Relaxed point defects in CsCuHfS3 (P21/m)

Each is one defect in a periodic cell, named by the atoms that it adds and removes. Nearby atoms may have rearranged, and its site needn't be the most stable one. Unless it was free, the lattice is the bulk crystal's, which may come from another functional.

S in place of one Cu atom (Cs8Cu7Hf8S25, charge +3), loosely relaxed in r2SCAN:
48
Lattice="-4.9736 0 -8.6526 9.0362 -7.5576 -0.0812 -9.0362 -7.5576 0.0812" pbc="T T T"
S -1.283 -4.68 -7.582
S -1.205 -12.265 -7.416
S -6.815 -12.249 -7.354
S -10.268 -8.482 -7.384
S -6.784 -8.486 -7.407
S -1.252 -8.519 -7.375
Hf 0.514 -6.512 -7.358
S -6.755 -4.729 -7.366
S 2.204 -8.452 -7.31
Hf 0.609 -10.434 -7.25
Hf -8.497 -10.342 -7.233
Hf -8.492 -6.615 -7.228
Cs -3.952 -2.835 -6.517
Cs -3.894 -14.121 -6.365
Cs -3.985 -10.348 -6.445
Cs -3.881 -6.588 -6.232
Cu -7.379 -8.459 -5.169
Cu 1.29 -8.37 -5.151
Cu 1.588 -4.741 -5.155
Cu -7.34 -4.736 -5.132
S 0.002 -6.457 -4.969
S 0.311 -2.764 -4.859
S 0.366 -10.413 -4.77
S -8.69 -6.594 -4.75
S -5.409 -12.065 -3.911
S 2.789 -7.201 -3.883
S -5.44 -8.464 -3.808
S -5.398 -4.727 -3.773
S 4.035 -8.823 -3.712
Cu 2.378 -10.382 -3.55
Cu -6.742 -10.332 -3.448
Cu -6.715 -6.589 -3.402
Cs -1.085 -8.497 -2.276
Cs -1.022 -12.284 -2.201
Cs -1.006 -4.721 -2.223
Cs -1.022 -0.935 -2.213
S 2.021 -6.781 -1.954
Hf 3.647 -4.546 -1.481
Hf -5.573 -8.452 -1.296
S 5.257 -6.613 -1.288
S 1.801 -2.842 -1.262
S 1.839 -10.366 -1.248
S -3.728 -10.309 -1.234
S -3.782 -6.607 -1.188
Hf -5.557 -4.778 -1.246
Hf 3.702 -8.683 -1.125
S -7.283 -6.599 -1.135
S -3.678 -2.924 -1.124

S in place of one Cu atom (Cs8Cu7Hf8S25, charge +2, atomic moments summing to 0.8 μB), loosely relaxed in r2SCAN:
48
Lattice="-4.9736 0 -8.6526 9.0362 -7.5576 -0.0812 -9.0362 -7.5576 0.0812" pbc="T T T"
S -1.288 -4.666 -7.628
S -1.2 -12.264 -7.402
S -6.819 -12.242 -7.362
S -10.276 -8.471 -7.381
S -6.774 -8.48 -7.398
S -1.255 -8.518 -7.408
Hf 0.498 -6.493 -7.354
S -6.75 -4.731 -7.352
S 2.196 -8.435 -7.325
Hf 0.612 -10.435 -7.212
Hf -8.507 -10.332 -7.225
Hf -8.488 -6.617 -7.196
Cs -3.971 -2.82 -6.523
Cs -3.996 -10.333 -6.432
Cs -3.918 -14.126 -6.314
Cs -3.871 -6.581 -6.239
Cu -7.366 -8.461 -5.169
Cu 1.217 -8.359 -5.234
Cu 1.569 -4.722 -5.2
Cu -7.299 -4.736 -5.121
S -0.042 -6.423 -4.987
S 0.307 -2.765 -4.854
S 0.401 -10.413 -4.742
S -8.679 -6.589 -4.729
S -5.392 -12.047 -3.927
S 2.693 -7.316 -3.921
S -5.409 -8.445 -3.801
S -5.336 -4.769 -3.751
S 4.061 -8.852 -3.718
Cu 2.412 -10.481 -3.439
Cu -6.746 -10.308 -3.431
Cu -6.714 -6.592 -3.366
Cs -1.064 -8.476 -2.295
Cs -1.009 -12.271 -2.204
Cs -0.986 -4.723 -2.219
Cs -1.025 -0.932 -2.229
S 2.002 -6.78 -1.978
Hf 3.638 -4.559 -1.556
Hf -5.563 -8.453 -1.32
S 5.262 -6.605 -1.286
Hf -5.546 -4.782 -1.259
S 1.805 -2.833 -1.269
S 1.837 -10.38 -1.21
S -3.731 -10.316 -1.236
Hf 3.683 -8.67 -1.176
S -3.771 -6.605 -1.162
S -7.278 -6.599 -1.116
S -3.68 -2.906 -1.099

S in place of one Hf atom (Cs8Cu8Hf7S25, charge -2), loosely relaxed in r2SCAN:
48
Lattice="-4.9736 0 -8.6526 9.0362 -7.5576 -0.0812 -9.0362 -7.5576 0.0812" pbc="T T T"
S -10.421 -8.856 -7.528
S -1.191 -8.503 -7.48
S 2.334 -8.394 -7.49
S -1.234 -4.792 -7.517
S -6.774 -12.334 -7.416
S -1.222 -12.071 -7.393
S -6.71 -8.686 -7.407
S -6.62 -4.501 -7.39
Hf 0.765 -10.364 -7.308
Hf -8.438 -10.323 -7.289
Hf 0.519 -6.588 -7.316
Cs -3.942 -14.178 -6.476
Cs -4.083 -6.631 -6.514
S -9.561 -6.425 -6.532
Cs -4.003 -10.385 -6.393
Cs -3.939 -2.861 -6.358
Cu 1.744 -8.457 -5.255
Cu 1.672 -4.734 -5.273
Cu -7.343 -8.491 -5.195
Cu -7.181 -4.616 -5.154
S 0.331 -2.832 -4.88
S 0.437 -10.347 -4.828
S 0.36 -6.615 -4.831
S -8.602 -6.455 -4.66
S -5.341 -12.317 -3.856
S -5.356 -8.543 -3.873
S 3.739 -8.495 -3.887
S -5.228 -4.692 -3.817
Cu -6.7 -10.439 -3.481
Cu 2.42 -10.371 -3.469
Cu -6.51 -6.592 -3.48
Cu 2.373 -6.626 -3.497
Cs -0.996 -0.966 -2.3
Cs -0.978 -12.253 -2.202
Cs -1.016 -8.511 -2.171
Cs -1.035 -4.776 -2.21
Hf 3.497 -4.735 -1.457
Hf 3.545 -8.536 -1.406
Hf -5.38 -4.806 -1.366
S -3.729 -10.458 -1.285
Hf -5.447 -8.529 -1.344
S 1.807 -6.658 -1.274
S -7.198 -6.613 -1.251
S 5.294 -6.633 -1.301
S 1.772 -2.893 -1.348
S 1.865 -10.446 -1.242
S -3.788 -6.656 -1.215
S -3.695 -2.831 -1.185

S in place of one Hf atom (Cs8Cu8Hf7S25, charge -4), relaxed in r2SCAN:
48
Lattice="-4.9736 0 -8.6526 9.0362 -7.5576 -0.0812 -9.0362 -7.5576 0.0812" pbc="T T T"
S -1.206 -12.16 -7.59
S -6.532 -8.85 -7.508
S -10.241 -8.639 -7.518
S -1.245 -8.482 -7.54
S 2.248 -8.424 -7.477
S -1.246 -4.744 -7.547
S -6.534 -4.38 -7.49
S -6.784 -12.373 -7.403
Hf 0.588 -10.489 -7.391
Hf -8.441 -10.305 -7.319
Hf 0.507 -6.611 -7.346
Cs -3.889 -14.168 -6.577
Cs -4.165 -6.61 -6.524
Cs -3.807 -10.457 -6.299
Cs -3.805 -2.772 -6.284
Cu -7.24 -8.669 -5.327
Cu 1.627 -8.494 -5.271
Cu 1.635 -4.745 -5.279
Cu -7.232 -4.557 -5.294
S -8.344 -6.621 -5.022
S 0.324 -10.39 -4.891
S 0.285 -6.617 -4.852
S 0.339 -2.848 -4.897
S -10.368 -6.626 -4.467
S 3.668 -8.467 -3.958
S -5.359 -12.329 -3.882
S -5.342 -8.53 -3.87
S -5.333 -4.704 -3.861
Cu 2.37 -10.358 -3.553
Cu -6.663 -10.437 -3.482
Cu 2.317 -6.616 -3.544
Cu -6.693 -6.607 -3.419
Cs -1.013 -8.514 -2.246
Cs -1.012 -4.729 -2.236
Cs -0.885 -12.227 -2.08
Cs -0.877 -1.001 -2.062
Hf 3.515 -8.517 -1.478
Hf 3.519 -4.723 -1.484
S -3.714 -6.619 -1.392
S -3.71 -10.455 -1.305
S 1.835 -10.374 -1.319
Hf -5.381 -8.458 -1.332
S 1.781 -6.617 -1.312
S 5.281 -6.623 -1.324
Hf -5.386 -4.778 -1.32
S 1.838 -2.866 -1.325
S -3.708 -2.78 -1.296
S -7.169 -6.618 -1.197

S in place of one Hf atom (Cs8Cu8Hf7S25, charge -1, atomic moments summing to 0.7 μB), loosely relaxed in r2SCAN:
48
Lattice="-4.9736 0 -8.6526 9.0362 -7.5576 -0.0812 -9.0362 -7.5576 0.0812" pbc="T T T"
S -10.39 -8.695 -7.47
S -1.202 -8.526 -7.458
S 2.329 -8.37 -7.477
S -1.241 -4.757 -7.493
S -6.787 -12.326 -7.403
S -1.133 -12.299 -7.374
S -6.708 -8.69 -7.398
S -6.529 -4.387 -7.404
Hf -8.44 -10.332 -7.266
Hf 0.779 -10.312 -7.318
Hf 0.5 -6.577 -7.296
S -8.95 -6.398 -6.898
Cs -4.067 -6.633 -6.497
Cs -3.933 -14.179 -6.424
Cs -3.969 -10.404 -6.383
Cs -3.859 -2.822 -6.276
Cu 1.657 -4.727 -5.259
Cu -7.372 -8.504 -5.193
Cu 1.729 -8.458 -5.244
Cu -7.189 -4.577 -5.181
S 0.317 -2.828 -4.86
S 0.414 -10.356 -4.849
S 0.351 -6.614 -4.818
S -8.635 -6.509 -4.844
S -5.38 -8.553 -3.87
S 3.712 -8.51 -3.868
S -5.365 -12.308 -3.832
S -5.287 -4.715 -3.833
Cu -6.579 -6.618 -3.503
Cu 2.362 -6.632 -3.486
Cu -6.73 -10.434 -3.436
Cu 2.387 -10.377 -3.446
Cs -1.021 -0.973 -2.272
Cs -1.013 -12.281 -2.248
Cs -1.028 -8.517 -2.185
Cs -1.04 -4.776 -2.203
Hf -5.498 -8.532 -1.358
Hf 3.516 -8.536 -1.387
Hf -5.447 -4.816 -1.398
Hf 3.475 -4.747 -1.435
S 1.785 -6.663 -1.262
S -7.255 -6.623 -1.276
S 5.268 -6.632 -1.278
S 1.767 -2.871 -1.286
S 1.837 -10.464 -1.209
S -3.766 -10.442 -1.244
S -3.816 -6.656 -1.234
S -3.739 -2.858 -1.165

S in place of one Hf atom (Cs8Cu8Hf7S25, charge -3, atomic moments summing to 0.8 μB), relaxed in r2SCAN:
48
Lattice="-4.9736 0 -8.6526 9.0362 -7.5576 -0.0812 -9.0362 -7.5576 0.0812" pbc="T T T"
S -1.217 -12.167 -7.569
S -6.559 -8.826 -7.496
S -10.258 -8.628 -7.498
S -1.234 -8.49 -7.536
S 2.249 -8.44 -7.479
S -1.237 -4.743 -7.544
S -6.558 -4.417 -7.464
S -6.789 -12.357 -7.396
Hf 0.585 -10.487 -7.393
Hf -8.453 -10.31 -7.327
Hf 0.513 -6.616 -7.349
Cs -3.915 -14.168 -6.587
Cs -4.114 -6.612 -6.536
Cs -3.817 -10.442 -6.312
Cs -3.816 -2.784 -6.309
Cu -7.213 -8.68 -5.304
Cu 1.634 -8.497 -5.272
Cu 1.633 -4.739 -5.273
Cu -7.201 -4.565 -5.264
S -8.341 -6.622 -5.093
S 0.342 -10.42 -4.882
S 0.297 -6.616 -4.855
S 0.341 -2.82 -4.896
S -10.293 -6.607 -4.484
S 3.686 -8.467 -3.959
S -5.35 -12.324 -3.881
S -5.372 -8.507 -3.876
S -5.332 -4.714 -3.854
Cu 2.384 -10.342 -3.552
Cu -6.655 -10.456 -3.478
Cu -6.702 -6.598 -3.517
Cu 2.329 -6.618 -3.55
Cs -1.014 -8.508 -2.256
Cs -1.015 -4.74 -2.237
Cs -0.902 -12.209 -2.029
Cs -0.909 -1.019 -2.047
Hf 3.519 -8.511 -1.474
Hf 3.513 -4.727 -1.479
S -3.738 -6.624 -1.38
S -3.722 -10.434 -1.306
S 1.839 -10.373 -1.32
Hf -5.397 -8.462 -1.29
S 1.786 -6.62 -1.317
S 5.287 -6.619 -1.325
Hf -5.394 -4.776 -1.282
S 1.832 -2.864 -1.326
S -3.712 -2.799 -1.288
S -7.189 -6.615 -1.246

Cs in place of one S atom (Cs9Cu8Hf8S23, charge +1), relaxed in r2SCAN:
48
Lattice="-4.9736 0 -8.6526 9.0362 -7.5576 -0.0812 -9.0362 -7.5576 0.0812" pbc="T T T"
Hf -8.366 -6.611 -7.57
S -1.193 -12.394 -7.479
S -6.729 -8.537 -7.521
S -6.732 -4.68 -7.515
S -1.218 -8.522 -7.445
S 2.187 -8.545 -7.385
S -10.223 -8.39 -7.4
S -1.215 -4.701 -7.444
S -6.848 -12.241 -7.305
Hf 0.53 -10.454 -7.268
Hf 0.477 -6.611 -7.254
Hf -8.501 -10.329 -7.192
Cs -4.296 -14.165 -6.791
Cs -3.974 -6.604 -6.419
Cs -3.926 -2.834 -6.352
Cs -3.925 -10.378 -6.35
Cu -7.367 -7.936 -5.341
Cu -7.371 -5.287 -5.339
Cu 1.66 -8.605 -5.168
Cu 1.661 -4.625 -5.167
S 0.415 -10.672 -4.811
S 0.402 -6.615 -4.8
S -8.614 -10.113 -4.737
Cs -1.639 -14.171 -4.553
S -5.367 -8.507 -3.853
S 3.709 -8.498 -3.911
S -5.369 -4.717 -3.851
S -5.322 -12.286 -3.829
Cu 2.374 -10.41 -3.484
Cu 2.4 -6.612 -3.478
Cu -6.66 -10.378 -3.405
Cu -6.675 -6.613 -3.439
Cs -0.997 -8.52 -2.39
Cs -0.995 -4.727 -2.386
Cs -0.864 -12.099 -1.763
Cs -0.877 -1.144 -1.763
Hf -5.503 -8.527 -1.432
Hf 3.554 -8.491 -1.438
S -3.692 -6.615 -1.385
Hf -5.504 -4.706 -1.429
Hf 3.555 -4.739 -1.438
S 5.356 -6.616 -1.258
S -3.748 -10.383 -1.176
S 1.859 -10.366 -1.23
S -7.213 -6.618 -1.24
S 1.839 -6.615 -1.248
S -3.75 -2.85 -1.173
S 1.858 -2.864 -1.232

Cs in place of one S atom (Cs9Cu8Hf8S23, charge +3), relaxed in r2SCAN:
48
Lattice="-4.9736 0 -8.6526 9.0362 -7.5576 -0.0812 -9.0362 -7.5576 0.0812" pbc="T T T"
Hf -8.429 -6.612 -7.93
S -1.177 -12.431 -7.519
S -6.793 -8.469 -7.457
S -1.244 -8.512 -7.45
S -6.79 -4.753 -7.46
S -1.245 -4.713 -7.45
S 2.2 -8.536 -7.392
S -10.214 -8.353 -7.436
S -6.836 -12.247 -7.306
Hf -8.55 -10.405 -7.256
Hf 0.488 -10.379 -7.339
Hf 0.492 -6.612 -7.262
Cs -4.151 -14.161 -6.478
Cs -3.963 -6.606 -6.423
Cs -3.849 -10.436 -6.332
Cs -3.855 -2.775 -6.342
Cu -7.003 -8.966 -5.296
Cu -7 -4.256 -5.301
Cu 1.605 -8.556 -5.189
Cu 1.605 -4.671 -5.186
S 0.275 -10.532 -4.841
S 0.329 -6.616 -4.822
S 0.276 -2.697 -4.841
Cs -9.384 -6.606 -4.583
S -5.342 -8.601 -3.851
S 3.616 -8.491 -3.876
S -5.343 -4.628 -3.852
S -5.418 -12.295 -3.794
Cu 2.289 -6.614 -3.457
Cu 2.264 -10.312 -3.398
Cu -6.768 -10.476 -3.318
Cu -6.144 -6.616 -3.335
Cs -1.035 -8.521 -2.377
Cs -1.044 -4.723 -2.389
Cs -1.07 -12.122 -1.787
Cs -1.079 -1.117 -1.803
S -3.752 -6.615 -1.584
Hf -5.641 -8.626 -1.359
Hf 3.472 -8.446 -1.417
Hf 3.469 -4.787 -1.417
Hf -5.638 -4.608 -1.361
S -7.265 -6.615 -1.336
S 5.263 -6.615 -1.26
S -3.835 -10.383 -1.189
S 1.739 -10.361 -1.185
S 1.739 -6.616 -1.221
S 1.734 -2.87 -1.188
S -3.832 -2.849 -1.188

Cs in place of one S atom (Cs9Cu8Hf8S23, charge -1), relaxed in r2SCAN:
48
Lattice="-4.9736 0 -8.6526 9.0362 -7.5576 -0.0812 -9.0362 -7.5576 0.0812" pbc="T T T"
Hf -8.389 -6.652 -7.579
S -1.238 -12.402 -7.482
S -6.666 -8.529 -7.522
S -1.207 -8.526 -7.462
S -6.693 -4.695 -7.51
S -1.233 -4.677 -7.456
S 2.153 -8.547 -7.386
S -10.284 -8.39 -7.381
S -6.853 -12.229 -7.305
Hf 0.527 -10.561 -7.31
Hf 0.47 -6.567 -7.27
Hf -8.507 -10.226 -7.232
Cs -4.327 -14.17 -6.776
Cs -3.941 -10.372 -6.379
Cs -3.983 -6.606 -6.448
Cs -3.949 -2.836 -6.383
Cu -7.358 -7.951 -5.341
Cu -7.372 -5.291 -5.342
Cu 1.63 -8.61 -5.171
Cu 1.654 -4.63 -5.169
S 0.403 -10.691 -4.816
S 0.383 -6.608 -4.793
S -8.616 -10.104 -4.741
Cs -1.613 -14.143 -4.57
S 3.71 -8.506 -3.917
S -5.316 -12.279 -3.831
S -5.357 -8.5 -3.842
S -5.366 -4.732 -3.85
Cu 2.371 -10.418 -3.482
Cu 2.414 -6.616 -3.474
Cu -6.664 -10.373 -3.407
Cu -6.702 -6.618 -3.442
Cs -0.955 -8.521 -2.339
Cs -0.962 -4.731 -2.331
Cs -0.877 -1.138 -1.762
Cs -0.843 -12.102 -1.741
Hf -5.488 -8.479 -1.395
Hf 3.564 -8.505 -1.419
S -3.652 -6.621 -1.378
Hf -5.494 -4.805 -1.405
Hf 3.571 -4.656 -1.417
S 5.361 -6.603 -1.251
S -3.703 -10.375 -1.191
S 1.877 -10.371 -1.227
S -7.274 -6.623 -1.248
S 1.862 -6.614 -1.25
S -3.737 -2.864 -1.18
S 1.834 -2.856 -1.236

Cs in place of one S atom (Cs9Cu8Hf8S23, charge +2, atomic moments summing to 0.4 μB), loosely relaxed in r2SCAN:
48
Lattice="-4.9736 0 -8.6526 9.0362 -7.5576 -0.0812 -9.0362 -7.5576 0.0812" pbc="T T T"
Hf -8.364 -6.613 -7.676
S -1.183 -12.415 -7.497
S -6.735 -8.513 -7.491
S -1.227 -8.527 -7.456
S -6.736 -4.71 -7.486
S -1.226 -4.698 -7.456
S 2.185 -8.546 -7.373
S -10.214 -8.37 -7.417
S -6.851 -12.243 -7.291
Hf 0.514 -10.434 -7.293
Hf 0.474 -6.612 -7.257
Hf -8.519 -10.352 -7.214
Cs -4.262 -14.165 -6.702
Cs -3.949 -6.606 -6.425
Cs -3.896 -2.813 -6.354
Cs -3.893 -10.402 -6.347
Cu -7.184 -8.499 -5.258
Cu -7.186 -4.723 -5.255
Cu 1.62 -8.572 -5.168
Cu 1.623 -4.656 -5.166
S 0.341 -10.608 -4.811
S 0.363 -6.616 -4.803
S 0.348 -2.621 -4.816
Cs -10.399 -6.606 -4.511
S -5.346 -8.508 -3.857
S 3.682 -8.499 -3.912
S -5.346 -4.716 -3.855
S -5.351 -12.286 -3.829
Cu 2.369 -10.389 -3.485
Cu -6.573 -6.614 -3.518
Cu 2.375 -6.613 -3.483
Cu -6.664 -10.396 -3.405
Cs -1.002 -8.513 -2.369
Cs -1.007 -4.729 -2.374
Cs -0.93 -12.082 -1.725
Cs -0.942 -1.152 -1.735
Hf -5.552 -8.551 -1.403
Hf 3.533 -8.476 -1.441
S -3.708 -6.615 -1.415
Hf 3.531 -4.755 -1.441
Hf -5.553 -4.682 -1.402
S -7.244 -6.617 -1.312
S 5.329 -6.616 -1.265
S -3.778 -10.373 -1.179
S 1.831 -10.373 -1.239
S 1.814 -6.616 -1.25
S -3.777 -2.86 -1.177
S 1.828 -2.856 -1.24

Cu in place of one S atom (Cs8Cu9Hf8S23, charge +1), relaxed in r2SCAN:
48
Lattice="-4.9736 0 -8.6526 9.0362 -7.5576 -0.0812 -9.0362 -7.5576 0.0812" pbc="T T T"
S 2.272 -8.511 -7.47
Hf -8.458 -6.611 -7.508
S -6.763 -12.274 -7.385
S -1.183 -12.349 -7.45
S -6.745 -8.499 -7.414
S -1.202 -8.512 -7.447
S -10.216 -8.434 -7.365
S -6.75 -4.722 -7.406
S -1.202 -4.714 -7.445
Hf 0.572 -10.391 -7.307
Hf 0.551 -6.612 -7.286
Hf -8.461 -10.393 -7.229
Cs -3.993 -14.171 -6.396
Cs -3.911 -10.394 -6.362
Cs -3.945 -6.606 -6.386
Cs -3.918 -2.82 -6.367
Cu -7.239 -8.558 -5.174
Cu 1.695 -8.523 -5.242
Cu -7.266 -4.684 -5.169
Cu 1.693 -4.712 -5.239
S 0.369 -10.446 -4.84
Cu -8.654 -6.628 -4.804
S 0.383 -6.618 -4.827
S 0.379 -2.775 -4.845
S 3.685 -8.505 -3.883
S -5.353 -12.277 -3.801
S -5.353 -8.493 -3.806
S -5.365 -4.73 -3.807
Cu 2.36 -10.377 -3.47
Cu 2.371 -6.614 -3.475
Cu -6.67 -10.407 -3.389
Cu -6.648 -6.616 -3.442
Cs -1.005 -8.525 -2.297
Cs -1.003 -4.719 -2.296
Cs -1.041 -12.284 -2.205
Cs -1.056 -0.966 -2.203
Hf 3.505 -8.495 -1.415
Hf 3.505 -4.736 -1.413
Hf -5.568 -8.544 -1.348
S -3.738 -6.615 -1.302
S 5.27 -6.616 -1.255
Hf -5.572 -4.689 -1.348
S -3.777 -10.381 -1.179
S 1.778 -10.393 -1.238
S -7.253 -6.62 -1.204
S 1.791 -6.615 -1.241
S -3.778 -2.855 -1.179
S 1.778 -2.836 -1.239

Cu in place of one S atom (Cs8Cu9Hf8S23, charge +3), relaxed in r2SCAN:
48
Lattice="-4.9736 0 -8.6526 9.0362 -7.5576 -0.0812 -9.0362 -7.5576 0.0812" pbc="T T T"
S -1.067 -8.408 -7.59
S -1.068 -4.813 -7.586
S -1.148 -12.267 -7.476
S -6.709 -12.311 -7.355
S -10.183 -8.513 -7.395
S -6.707 -8.507 -7.404
S 2.323 -8.466 -7.442
S -6.707 -4.715 -7.405
Hf 0.641 -10.426 -7.318
Hf -8.393 -10.355 -7.234
Hf -8.426 -6.61 -7.217
Hf 0.681 -6.608 -7.097
Cs -3.868 -14.161 -6.606
Cs -3.829 -10.34 -6.366
Cs -3.832 -2.868 -6.369
Cs -3.879 -6.603 -6.325
Cu -7.33 -8.481 -5.192
Cu -7.327 -4.745 -5.194
Cu 1.825 -8.509 -5.147
Cu 1.817 -4.712 -5.145
S 0.4 -10.355 -4.86
S 0.394 -2.87 -4.859
S -8.641 -6.613 -4.766
S 0.326 -6.613 -4.778
S 3.832 -8.668 -3.811
S -5.337 -8.505 -3.809
S -5.337 -4.722 -3.809
S -5.211 -12.116 -3.729
Cu 2.245 -10.55 -3.473
Cu 4.255 -6.612 -3.464
Cu -6.798 -10.233 -3.391
Cu -6.655 -6.614 -3.415
Cu 1.903 -6.611 -3.313
Cs -1.115 -12.322 -2.366
Cs -1.108 -0.924 -2.363
Cs -1.06 -8.531 -2.228
Cs -1.059 -4.714 -2.225
Hf 3.347 -8.77 -1.35
Hf -5.487 -8.425 -1.351
Hf -5.489 -4.808 -1.351
Hf 3.345 -4.46 -1.348
S 1.704 -10.493 -1.248
S -3.771 -10.406 -1.178
S -7.245 -6.617 -1.194
S -3.731 -6.616 -1.208
S -3.773 -2.826 -1.181
S 1.703 -2.736 -1.244
S 1.977 -6.616 -1.128

Cu in place of one S atom (Cs8Cu9Hf8S23, charge -1), loosely relaxed in r2SCAN:
48
Lattice="-4.9736 0 -8.6526 9.0362 -7.5576 -0.0812 -9.0362 -7.5576 0.0812" pbc="T T T"
S -1.247 -12.325 -7.476
S -1.242 -8.507 -7.456
S 2.212 -8.508 -7.48
S -1.258 -4.702 -7.455
S -6.795 -12.274 -7.389
S -10.296 -8.477 -7.365
S -6.752 -8.509 -7.426
Hf -8.504 -6.651 -7.429
S -6.783 -4.717 -7.393
Hf 0.503 -10.444 -7.329
Hf -8.524 -10.344 -7.255
Hf 0.52 -6.581 -7.306
Cs -4.008 -14.159 -6.427
Cs -3.973 -10.398 -6.4
Cs -3.99 -6.605 -6.415
Cs -3.999 -2.82 -6.41
Cu 1.652 -8.514 -5.25
Cu -7.258 -8.535 -5.178
Cu -7.274 -4.68 -5.155
Cu 1.671 -4.718 -5.243
S 0.339 -10.447 -4.835
Cu -8.712 -6.615 -4.793
S 0.336 -6.61 -4.829
S 0.365 -2.775 -4.846
S 3.665 -8.5 -3.897
S -5.37 -12.281 -3.805
S -5.351 -8.492 -3.808
S -5.353 -4.737 -3.816
Cu 2.35 -10.377 -3.47
Cu -6.672 -6.618 -3.462
Cu 2.345 -6.614 -3.471
Cu -6.685 -10.407 -3.398
Cs -1.019 -8.522 -2.259
Cs -1.043 -12.29 -2.203
Cs -1.035 -4.727 -2.248
Cs -1.066 -0.963 -2.218
Hf 3.482 -8.495 -1.412
Hf 3.484 -4.659 -1.399
Hf -5.563 -8.512 -1.331
S -3.761 -6.624 -1.253
S 5.246 -6.602 -1.252
Hf -5.571 -4.788 -1.337
S 1.727 -2.829 -1.258
S -3.746 -10.394 -1.213
S 1.777 -10.395 -1.245
S -7.325 -6.618 -1.21
S 1.77 -6.613 -1.244
S -3.791 -2.837 -1.185

Cu in place of one Hf atom (Cs8Cu9Hf7S24, charge -3), loosely relaxed in r2SCAN:
48
Lattice="-4.9736 0 -8.6526 9.0362 -7.5576 -0.0812 -9.0362 -7.5576 0.0812" pbc="T T T"
S -1.244 -8.473 -7.48
S 2.267 -8.457 -7.489
S -1.245 -4.794 -7.481
S -6.765 -12.37 -7.423
S -1.344 -12.075 -7.449
S -6.644 -8.765 -7.415
S -10.343 -8.712 -7.397
S -6.641 -4.497 -7.427
Hf 0.57 -10.438 -7.312
Hf 0.538 -6.62 -7.31
Cu -8.534 -5.806 -7.283
Hf -8.454 -10.328 -7.249
Cs -3.859 -14.191 -6.443
Cs -4.148 -6.632 -6.448
Cs -3.947 -2.87 -6.355
Cs -4 -10.383 -6.326
Cu 1.701 -8.482 -5.258
Cu 1.708 -4.776 -5.27
Cu -7.323 -8.57 -5.202
Cu -7.288 -4.655 -5.153
S -8.568 -6.621 -4.892
S 0.377 -10.356 -4.825
S 0.347 -6.626 -4.823
S 0.382 -2.906 -4.836
S 3.715 -8.5 -3.898
S -5.328 -12.322 -3.815
S -5.297 -4.728 -3.755
S -5.321 -8.524 -3.748
Cu 2.392 -10.378 -3.49
Cu 2.361 -6.634 -3.492
Cu -6.662 -10.427 -3.415
Cu -6.705 -6.608 -3.435
Cs -0.968 -12.335 -2.363
Cs -0.968 -0.948 -2.393
Cs -1.063 -8.524 -2.163
Cs -1.063 -4.773 -2.215
Hf 3.498 -8.537 -1.413
Hf 3.504 -4.751 -1.411
S 1.785 -10.394 -1.277
S 1.772 -6.645 -1.269
S 5.287 -6.648 -1.293
Hf -5.458 -4.794 -1.267
S 1.778 -2.885 -1.275
S -3.748 -10.469 -1.219
Hf -5.479 -8.509 -1.24
S -7.243 -6.635 -1.162
S -3.74 -2.818 -1.201
S -3.775 -6.625 -1.043

Cu in place of one Hf atom (Cs8Cu9Hf7S24, charge -2, atomic moments summing to 0.9 μB), loosely relaxed in r2SCAN:
48
Lattice="-4.9736 0 -8.6526 9.0362 -7.5576 -0.0812 -9.0362 -7.5576 0.0812" pbc="T T T"
S -1.236 -8.487 -7.476
S 2.262 -8.469 -7.486
S -1.235 -4.779 -7.473
S -6.766 -12.361 -7.418
S -1.347 -12.103 -7.437
S -6.632 -8.766 -7.412
S -10.335 -8.688 -7.376
S -6.646 -4.517 -7.424
Hf 0.565 -10.434 -7.322
Hf -8.442 -10.328 -7.263
Hf 0.534 -6.616 -7.312
Cu -8.53 -5.866 -7.316
Cs -4.112 -6.634 -6.463
Cs -3.887 -14.192 -6.445
Cs -3.943 -2.871 -6.354
Cs -3.979 -10.381 -6.316
Cu 1.692 -8.494 -5.254
Cu 1.707 -4.764 -5.263
Cu -7.281 -8.568 -5.18
Cu -7.274 -4.655 -5.16
S -8.526 -6.618 -4.971
S 0.376 -10.393 -4.825
S 0.352 -6.623 -4.826
S 0.398 -2.855 -4.833
S 3.707 -8.508 -3.898
S -5.33 -12.316 -3.81
S -5.321 -4.748 -3.761
S -5.331 -8.499 -3.74
Cu 2.387 -10.378 -3.487
Cu -6.711 -6.619 -3.503
Cu 2.36 -6.635 -3.493
Cu -6.651 -10.439 -3.412
Cs -0.985 -0.944 -2.35
Cs -0.984 -12.343 -2.338
Cs -1.069 -8.515 -2.184
Cs -1.066 -4.772 -2.235
Hf 3.494 -8.523 -1.413
Hf 3.503 -4.752 -1.402
S 1.785 -10.396 -1.271
S 1.766 -6.636 -1.272
S 5.286 -6.642 -1.293
S 1.779 -2.878 -1.269
S -3.751 -10.443 -1.219
Hf -5.492 -8.507 -1.191
S -7.26 -6.63 -1.183
Hf -5.484 -4.784 -1.245
S -3.757 -2.833 -1.204
S -3.776 -6.609 -1.021
